Relaxed structures from a DFT study of interstitial Al at the Frank partial of vacancy type in Si (Fd-3m)

They can include metastable forms and reference structures, such as a clean host or a free molecule. Learned potentials proposed many of the starting structures, and made any amorphous part.

The defect in the dipole's cell (AlSi616, charge -3), relaxed in r2SCAN:
617
Lattice="21.269 -20.057 -2.2998 19.0102 20.057 1.6686 0 0 15.3992" pbc="T T T"
Si 31.88 -7.056 -0.552
Si 29.49 -3.46 -0.615
Si 36.319 -2.783 -0.575
Si 34.058 -6.054 -0.547
Si 34.09 -3.67 -0.541
Si 36.476 -0.396 -0.55
Si 23.005 -13.401 -0.35
Si 23.032 -11.056 -0.361
Si 29.734 -10.616 -0.446
Si 25.259 -10.213 -0.396
Si 25.27 -7.871 -0.403
Si 20.757 -7.292 -0.361
Si 27.451 -6.931 -0.447
Si 20.746 -4.984 -0.365
Si 27.441 -4.606 -0.439
Si 22.95 -4.215 -0.38
Si 18.596 -1.131 -0.386
Si 18.457 -17.266 -0.3
Si 20.724 -16.521 -0.319
Si 20.752 -14.175 -0.322
Si 16.216 -13.291 -0.278
Si 16.222 -10.935 -0.28
Si 18.502 -10.326 -0.32
Si 18.516 -8.009 -0.335
Si 14.025 -6.873 -0.286
Si 14.041 -4.541 -0.328
Si 16.347 -4.163 -0.349
Si 22.78 -1.931 -0.332
Si 24.89 -1.106 -0.279
Si 11.764 -9.703 -0.178
Si 11.735 -7.319 -0.151
Si 24.86 1.163 -0.203
Si 7.358 -6.05 -0.073
Si 27.139 1.42 -0.119
Si 7.393 -3.638 -0.032
Si 9.661 -2.888 -0.04
Si 2.829 -0.385 0.063
Si 0.587 0.394 0.051
Si 7.309 0.432 0.141
Si 9.544 -0.354 0.248
Si 31.129 0.594 1.233
Si 30.758 -3.926 1.323
Si 32.932 -2.831 1.347
Si 13.176 -1.363 1.269
Si 30.746 -6.341 1.384
Si 15.453 -1.131 1.421
Si 33.23 -0.398 1.423
Si 39.774 -0.375 1.368
Si 37.556 0.409 1.383
Si 30.69 3.03 1.423
Si 32.953 3.708 1.41
Si 32.959 6.115 1.432
Si 26.381 -13.275 1.546
Si 26.417 -10.903 1.528
Si 28.598 -9.906 1.491
Si 28.637 -7.524 1.476
Si 24.141 -7.155 1.533
Si 24.137 -4.825 1.539
Si 26.327 -3.891 1.503
Si 19.62 -1.916 1.543
Si 15.42 1.135 1.52
Si 28.547 7.394 1.511
Si 28.519 9.769 1.536
Si 21.874 -17.285 1.606
Si 24.128 -16.495 1.589
Si 17.34 -14.106 1.642
Si 24.154 -14.135 1.574
Si 19.615 -13.414 1.61
Si 19.64 -11.076 1.602
Si 21.895 -10.319 1.57
Si 21.912 -7.987 1.562
Si 15.118 -7.74 1.633
Si 17.409 -7.235 1.593
Si 17.428 -4.937 1.576
Si 19.648 -4.223 1.563
Si 12.967 -3.65 1.595
Si 26.124 -1.588 1.63
Si 21.767 -1.15 1.59
Si 21.717 1.152 1.639
Si 17.529 1.957 1.585
Si 23.948 4.185 1.637
Si 26.252 4.572 1.628
Si 26.264 6.907 1.607
Si 21.778 8.039 1.646
Si 24.077 10.98 1.619
Si 24.095 13.341 1.635
Si 12.846 -10.634 1.728
Si 15.121 -10.083 1.653
Si 27.84 0.046 1.741
Si 23.867 1.909 1.717
Si 17.343 4.236 1.668
Si 12.754 4.434 1.735
Si 19.547 5.009 1.653
Si 19.536 7.316 1.67
Si 14.976 7.821 1.712
Si 15.018 10.179 1.723
Si 21.795 10.358 1.652
Si 17.245 11.052 1.692
Si 17.284 13.403 1.701
Si 19.537 14.191 1.677
Si 19.573 16.54 1.692
Si 21.843 17.29 1.678
Si 8.413 -6.987 1.837
Si 10.66 -6.365 1.798
Si 10.663 -3.949 1.844
Si 12.79 6.81 1.752
Si 10.57 10.602 1.77
Si 3.98 -3.554 1.927
Si 6.247 -2.804 1.909
Si 10.685 3.142 1.933
Si 6.229 3.646 1.944
Si 6.249 6.036 1.915
Si 8.421 7.04 1.879
Si 6.197 -0.394 2.042
Si 3.963 0.402 2.002
Si 3.997 2.791 1.96
Si 10.553 0.678 2.23
Si 29.851 -0.637 2.838
Si 12.597 -0.116 3.135
Si 29.634 -3.125 3.221
Si 31.888 -7.063 3.306
Si 34.053 -6.032 3.286
Si 34.067 -3.637 3.266
Si 36.308 -2.777 3.269
Si 36.449 -0.388 3.31
Si 34.262 0.436 3.344
Si 34.075 2.845 3.335
Si 36.333 3.589 3.306
Si 29.738 -10.621 3.409
Si 25.316 -7.812 3.45
Si 27.505 -6.803 3.407
Si 27.543 -4.418 3.408
Si 16.454 -1.894 3.363
Si 14.207 1.593 3.437
Si 29.638 4.026 3.366
Si 29.627 6.432 3.407
Si 31.88 7.037 3.372
Si 20.729 -16.518 3.537
Si 20.757 -14.169 3.532
Si 23.012 -13.388 3.503
Si 23.047 -11.036 3.491
Si 18.493 -10.336 3.531
Si 25.278 -10.172 3.457
Si 18.509 -8.017 3.516
Si 20.75 -7.298 3.49
Si 20.74 -4.989 3.486
Si 14.039 -4.542 3.521
Si 16.346 -4.164 3.499
Si 22.943 -4.22 3.469
Si 22.788 -1.935 3.512
Si 18.597 -1.132 3.455
Si 18.545 1.169 3.506
Si 27.338 3.643 3.531
Si 25.172 7.774 3.535
Si 25.17 10.119 3.535
Si 27.441 10.688 3.475
Si 18.462 -17.266 3.56
Si 16.195 -13.312 3.573
Si 16.209 -10.95 3.572
Si 14.024 -6.875 3.563
Si 24.907 -1.126 3.551
Si 24.912 1.143 3.635
Si 20.692 1.936 3.553
Si 13.953 3.879 3.634
Si 20.646 4.243 3.571
Si 16.144 4.83 3.604
Si 22.865 4.96 3.56
Si 16.141 7.159 3.629
Si 22.882 7.26 3.565
Si 18.37 8.001 3.6
Si 18.395 10.335 3.611
Si 20.649 11.101 3.582
Si 20.682 13.44 3.596
Si 16.148 14.144 3.636
Si 22.958 14.142 3.568
Si 16.185 16.505 3.646
Si 18.437 17.306 3.629
Si 11.763 -9.709 3.669
Si 11.734 -7.323 3.697
Si 27.213 1.319 3.679
Si 11.653 7.503 3.691
Si 11.708 9.886 3.691
Si 13.882 10.891 3.661
Si 13.928 13.26 3.667
Si 7.355 -6.041 3.773
Si 7.391 -3.631 3.817
Si 9.66 -2.886 3.812
Si 9.561 6.308 3.804
Si 2.849 -0.385 3.93
Si 0.617 0.397 3.93
Si 7.362 2.862 3.873
Si 9.536 3.886 3.853
Si 7.305 0.432 3.995
Si 9.541 -0.353 4.1
Si 30.789 0.382 4.889
Si 13.177 -1.364 5.116
Si 33.018 -0.407 5.147
Si 30.742 -6.309 5.22
Si 30.762 -3.877 5.165
Si 32.94 -2.846 5.192
Si 39.757 -0.376 5.224
Si 37.532 0.408 5.239
Si 30.636 2.923 5.231
Si 28.597 -9.891 5.333
Si 28.644 -7.501 5.32
Si 15.454 -1.131 5.266
Si 32.903 3.672 5.259
Si 32.929 6.088 5.286
Si 28.551 7.375 5.347
Si 24.124 -16.496 5.441
Si 24.153 -14.134 5.425
Si 26.38 -13.271 5.394
Si 26.42 -10.895 5.376
Si 21.893 -10.318 5.419
Si 21.915 -7.985 5.409
Si 17.403 -7.238 5.443
Si 24.146 -7.145 5.379
Si 17.423 -4.94 5.425
Si 24.144 -4.816 5.383
Si 19.642 -4.225 5.412
Si 26.336 -3.866 5.353
Si 12.967 -3.65 5.444
Si 19.613 -1.918 5.385
Si 21.758 -1.153 5.425
Si 15.419 1.134 5.362
Si 17.527 1.956 5.423
Si 26.266 6.894 5.445
Si 28.52 9.758 5.379
Si 21.868 -17.287 5.463
Si 17.324 -14.118 5.492
Si 19.603 -13.42 5.459
Si 19.636 -11.081 5.451
Si 15.113 -10.09 5.503
Si 15.112 -7.746 5.483
Si 26.085 -1.576 5.498
Si 21.721 1.149 5.475
Si 23.874 1.902 5.536
Si 17.342 4.235 5.514
Si 23.952 4.179 5.476
Si 26.261 4.553 5.451
Si 19.544 5.009 5.498
Si 19.534 7.317 5.517
Si 21.774 8.042 5.491
Si 21.793 10.361 5.5
Si 17.246 11.05 5.545
Si 24.074 10.984 5.465
Si 24.093 13.344 5.484
Si 19.541 14.19 5.53
Si 19.578 16.539 5.549
Si 21.847 17.29 5.533
Si 12.837 -10.64 5.579
Si 10.66 -6.366 5.646
Si 12.754 4.432 5.585
Si 12.79 6.809 5.603
Si 14.977 7.818 5.566
Si 15.021 10.175 5.578
Si 10.573 10.598 5.626
Si 17.288 13.401 5.556
Si 8.411 -6.98 5.678
Si 10.663 -3.95 5.692
Si 27.707 0.135 5.743
Si 8.422 7.038 5.733
Si 3.981 -3.554 5.781
Si 6.249 -2.805 5.764
Si 3.997 2.79 5.816
Si 10.685 3.14 5.782
Si 6.229 3.644 5.797
Si 6.251 6.034 5.768
Si 6.199 -0.396 5.902
Si 3.966 0.4 5.87
Si 10.558 0.677 6.08
Si 29.729 -0.652 6.732
Si 12.604 -0.117 6.985
Si 31.881 -7.05 7.142
Si 34.047 -6.028 7.133
Si 34.06 -3.633 7.126
Si 29.609 -3.128 7.077
Si 36.292 -2.773 7.117
Si 36.328 -0.381 7.121
Si 34.088 0.414 7.123
Si 29.736 -10.614 7.249
Si 16.451 -1.894 7.21
Si 34.033 2.83 7.178
Si 36.304 3.575 7.154
Si 29.622 3.989 7.192
Si 29.617 6.411 7.244
Si 31.866 7.029 7.223
Si 23.044 -11.038 7.339
Si 25.276 -10.171 7.303
Si 25.314 -7.81 7.296
Si 20.747 -7.301 7.337
Si 27.506 -6.803 7.255
Si 20.737 -4.994 7.333
Si 27.532 -4.421 7.259
Si 16.343 -4.164 7.348
Si 22.94 -4.222 7.314
Si 18.594 -1.132 7.299
Si 18.535 1.169 7.346
Si 14.215 1.591 7.286
Si 27.436 10.7 7.308
Si 18.427 -17.273 7.412
Si 20.707 -16.526 7.386
Si 20.745 -14.175 7.381
Si 23.004 -13.391 7.351
Si 16.181 -13.319 7.423
Si 16.203 -10.956 7.421
Si 18.487 -10.34 7.38
Si 18.505 -8.021 7.365
Si 14.022 -6.874 7.411
Si 14.038 -4.542 7.37
Si 22.744 -1.943 7.36
Si 24.848 -1.121 7.401
Si 20.678 1.936 7.384
Si 27.315 3.671 7.388
Si 20.642 4.244 7.414
Si 22.861 4.96 7.397
Si 22.879 7.26 7.406
Si 25.167 7.776 7.369
Si 25.168 10.121 7.376
Si 20.651 11.1 7.434
Si 20.684 13.439 7.449
Si 22.959 14.141 7.42
Si 11.759 -9.706 7.518
Si 11.733 -7.321 7.546
Si 24.827 1.146 7.499
Si 13.956 3.876 7.482
Si 16.147 4.825 7.453
Si 16.145 7.153 7.478
Si 11.654 7.5 7.542
Si 18.373 7.999 7.45
Si 11.711 9.883 7.541
Si 18.397 10.333 7.462
Si 13.879 10.903 7.506
Si 13.919 13.278 7.507
Si 16.144 14.148 7.485
Si 16.171 16.509 7.492
Si 18.428 17.306 7.479
Si 7.358 -6.049 7.625
Si 27.105 1.37 7.622
Si 7.394 -3.638 7.669
Si 9.663 -2.889 7.66
Si 7.365 2.859 7.723
Si 9.539 3.883 7.703
Si 9.563 6.304 7.654
Si 2.827 -0.387 7.789
Si 0.582 0.394 7.793
Si 7.316 0.431 7.846
Si 9.55 -0.355 7.95
Si 30.688 0.366 8.757
Si 30.743 -3.895 9.017
Si 13.182 -1.364 8.968
Si 32.924 -0.415 9.011
Si 30.739 -6.323 9.065
Si 32.912 -2.857 9.052
Si 15.46 -1.131 9.119
Si 39.673 -0.375 9.071
Si 37.401 0.398 9.089
Si 30.598 2.931 9.088
Si 32.874 3.659 9.11
Si 32.914 6.081 9.138
Si 26.38 -13.272 9.239
Si 26.418 -10.897 9.222
Si 28.596 -9.896 9.178
Si 28.64 -7.509 9.166
Si 24.141 -7.149 9.226
Si 24.133 -4.82 9.231
Si 26.322 -3.87 9.204
Si 19.596 -1.919 9.237
Si 15.426 1.134 9.213
Si 28.531 7.415 9.163
Si 28.509 9.783 9.21
Si 21.868 -17.288 9.302
Si 24.124 -16.496 9.285
Si 17.311 -14.125 9.343
Si 24.153 -14.134 9.27
Si 19.593 -13.427 9.308
Si 19.63 -11.086 9.299
Si 21.888 -10.323 9.267
Si 21.91 -7.989 9.257
Si 15.113 -7.743 9.331
Si 17.403 -7.238 9.291
Si 17.421 -4.94 9.273
Si 19.639 -4.226 9.259
Si 12.969 -3.65 9.294
Si 26.03 -1.583 9.333
Si 21.736 -1.151 9.28
Si 21.663 1.15 9.323
Si 17.536 1.954 9.276
Si 23.93 4.193 9.325
Si 26.232 4.584 9.3
Si 19.548 5.007 9.348
Si 26.252 6.919 9.288
Si 21.778 8.037 9.34
Si 21.796 10.357 9.349
Si 24.077 10.981 9.313
Si 24.095 13.341 9.333
Si 12.839 -10.636 9.427
Si 15.113 -10.086 9.351
Si 23.797 1.92 9.387
Si 17.345 4.233 9.365
Si 12.758 4.428 9.433
Si 12.796 6.803 9.449
Si 19.537 7.314 9.367
Si 14.98 7.817 9.411
Si 15.022 10.175 9.419
Si 17.247 11.052 9.394
Si 17.284 13.404 9.405
Si 19.538 14.19 9.381
Si 19.57 16.54 9.399
Si 21.841 17.288 9.384
Si 8.414 -6.989 9.534
Si 10.661 -6.365 9.496
Si 10.665 -3.949 9.543
Si 10.569 10.605 9.466
Si 3.982 -3.559 9.628
Si 6.25 -2.809 9.612
Si 27.643 0.113 9.594
Si 10.69 3.137 9.631
Si 6.23 3.646 9.644
Si 6.251 6.035 9.614
Si 8.421 7.041 9.577
Si 6.206 -0.399 9.746
Si 3.975 0.4 9.709
Si 4 2.789 9.662
Si 10.562 0.675 9.93
Si 29.636 -0.69 10.586
Si 12.607 -0.117 10.836
Si 29.589 -3.153 10.925
Si 31.88 -7.077 10.983
Si 34.046 -6.058 10.974
Si 34.058 -3.672 10.966
Si 36.274 -2.78 10.974
Si 36.205 -0.383 11.011
Si 33.986 2.825 11.045
Si 36.275 3.564 11.008
Si 29.581 4.119 11
Si 29.737 -10.626 11.093
Si 25.308 -7.817 11.144
Si 27.5 -6.817 11.101
Si 27.521 -4.44 11.105
Si 16.454 -1.893 11.066
Si 33.899 0.403 11.067
Si 14.22 1.592 11.137
Si 29.586 6.493 11.058
Si 31.857 7.035 11.073
Si 18.445 -17.272 11.246
Si 20.717 -16.522 11.228
Si 20.75 -14.173 11.225
Si 23.007 -13.391 11.197
Si 23.043 -11.039 11.186
Si 18.489 -10.337 11.229
Si 25.275 -10.176 11.151
Si 18.505 -8.019 11.213
Si 20.745 -7.301 11.185
Si 20.731 -4.994 11.181
Si 14.04 -4.541 11.221
Si 16.347 -4.163 11.199
Si 22.931 -4.225 11.163
Si 22.723 -1.946 11.213
Si 18.597 -1.131 11.16
Si 24.821 -1.119 11.247
Si 18.533 1.169 11.208
Si 27.293 3.716 11.225
Si 25.167 7.784 11.225
Si 25.168 10.126 11.229
Si 27.44 10.686 11.167
Si 16.183 -13.309 11.273
Si 16.206 -10.949 11.269
Si 14.024 -6.873 11.262
Si 24.751 1.152 11.335
Si 20.675 1.938 11.256
Si 13.958 3.876 11.333
Si 20.642 4.245 11.27
Si 16.149 4.827 11.304
Si 22.86 4.964 11.259
Si 16.145 7.156 11.328
Si 22.88 7.263 11.262
Si 18.374 7.998 11.3
Si 18.397 10.331 11.311
Si 13.88 10.894 11.348
Si 20.652 11.097 11.283
Si 13.919 13.266 11.347
Si 20.684 13.436 11.296
Si 22.961 14.137 11.269
Si 16.137 14.151 11.333
Si 16.159 16.516 11.343
Si 18.415 17.306 11.328
Si 11.762 -9.705 11.368
Si 11.734 -7.32 11.396
Si 27.009 1.42 11.406
Si 11.657 7.497 11.384
Si 11.711 9.879 11.379
Si 7.359 -6.051 11.476
Si 7.394 -3.638 11.518
Si 9.663 -2.888 11.511
Si 9.54 3.883 11.549
Si 9.564 6.304 11.497
Si 2.83 -0.389 11.614
Si 0.588 0.393 11.602
Si 7.367 2.859 11.57
Si 7.316 0.43 11.693
Si 9.549 -0.356 11.8
Al 29.951 0.741 12.588
Si 13.181 -1.363 12.82
Si 30.743 -6.351 12.904
Si 30.742 -3.94 12.856
Si 32.952 -2.961 12.931
Si 39.72 -0.377 12.88
Si 37.477 0.4 12.878
Si 30.511 3.154 12.909
Si 28.599 -9.913 13.023
Si 28.635 -7.533 13.012
Si 15.458 -1.132 12.972
Si 32.846 3.678 12.967
Si 32.917 6.09 12.992
Si 28.543 7.389 13.047
Si 21.869 -17.287 13.149
Si 24.125 -16.497 13.133
Si 24.152 -14.137 13.119
Si 26.381 -13.278 13.088
Si 19.637 -11.08 13.147
Si 26.416 -10.905 13.07
Si 21.892 -10.321 13.115
Si 21.909 -7.987 13.105
Si 17.408 -7.234 13.142
Si 24.138 -7.153 13.075
Si 17.427 -4.936 13.125
Si 24.129 -4.821 13.078
Si 19.646 -4.223 13.113
Si 26.323 -3.887 13.053
Si 12.969 -3.649 13.145
Si 19.609 -1.916 13.097
Si 21.751 -1.148 13.147
Si 33.038 -0.592 13.138
Si 15.424 1.134 13.069
Si 17.532 1.955 13.135
Si 26.255 6.926 13.145
Si 28.518 9.765 13.078
Si 17.331 -14.113 13.185
Si 19.608 -13.419 13.155
Si 15.12 -10.08 13.202
Si 15.117 -7.738 13.182
Si 26.028 -1.591 13.162
Si 21.683 1.155 13.192
Si 17.344 4.235 13.218
Si 23.939 4.192 13.183
Si 26.241 4.597 13.16
Si 19.548 5.007 13.203
Si 19.537 7.315 13.219
Si 21.779 8.038 13.196
Si 21.796 10.357 13.202
Si 17.245 11.05 13.241
Si 24.078 10.979 13.168
Si 24.096 13.339 13.185
Si 17.282 13.402 13.249
Si 19.537 14.188 13.227
Si 19.571 16.537 13.242
Si 21.842 17.286 13.228
Si 12.845 -10.626 13.279
Si 10.662 -6.366 13.347
Si 23.823 1.919 13.273
Si 12.756 4.431 13.283
Si 12.791 6.808 13.3
Si 14.977 7.82 13.261
Si 15.018 10.179 13.27
Si 10.574 10.586 13.309
Si 8.415 -6.989 13.385
Si 10.665 -3.951 13.393
Si 27.604 0.159 13.377
Si 8.424 7.034 13.423
Si 3.981 -3.557 13.476
Si 6.249 -2.808 13.46
Si 3.965 0.399 13.549
Si 3.998 2.789 13.508
Si 10.687 3.141 13.481
Si 6.23 3.644 13.49
Si 6.251 6.033 13.46
Si 6.199 -0.397 13.591
Si 10.559 0.677 13.78
Si 31.121 -0.236 14.454
Si 12.603 -0.116 14.687
Si 29.061 -1.161 14.823
Si 36.307 3.578 14.843
Si 16.454 -1.894 14.918
Si 34.292 0.396 14.887
Si 34.043 2.818 14.86
Si 29.61 4.078 14.932
Si 31.873 7.048 14.928
Si 14.214 1.593 14.989
Si 29.615 6.463 14.971
Si 27.442 10.686 15.022
Si 18.538 1.17 15.064
Si 20.682 1.937 15.117
Si 27.307 3.722 15.086
Si 20.645 4.245 15.123
Si 22.865 4.961 15.114
Si 22.882 7.26 15.117
Si 25.172 7.775 15.087
Si 25.17 10.119 15.085
Si 20.651 11.099 15.133
Si 20.683 13.438 15.145
Si 22.96 14.139 15.119
Si 13.955 3.878 15.184
Si 16.146 4.829 15.155
Si 16.143 7.157 15.178
Si 11.654 7.501 15.239
Si 18.373 8 15.15
Si 11.707 9.885 15.237
Si 18.395 10.333 15.16
Si 13.878 10.9 15.203
Si 13.915 13.274 15.206
Si 16.14 14.146 15.179
Si 16.169 16.507 15.185
Si 18.423 17.304 15.17
Si 7.363 2.862 15.42
Si 9.538 3.886 15.401
Si 9.561 6.308 15.351
